Relaxed surfaces of CoSe2 (P-3m1)

Miller indices refer to the conventional cell with roughly a = 3.5 Å, c = 5.1 Å. A slab's termination, or an adsorbate's site, needn't be the most stable one. Unless it was free, the lattice is the bulk crystal's, which may come from another functional.

A (0001) slab (3 Co and 6 Se atoms), relaxed in r2SCAN+rVV10:
9
Lattice="3.4489 0 0 -1.7244 2.9868 0 0 0 26.8653" pbc="T T F"
Se 1.724 0.996 6.966
Co 0 0 8.282
Se 0 1.991 9.517
Se 1.724 0.996 12.175
Co 0 0 13.433
Se 0 1.991 14.69
Se 1.724 0.996 17.348
Co 0 0 18.584
Se 0 1.991 19.899
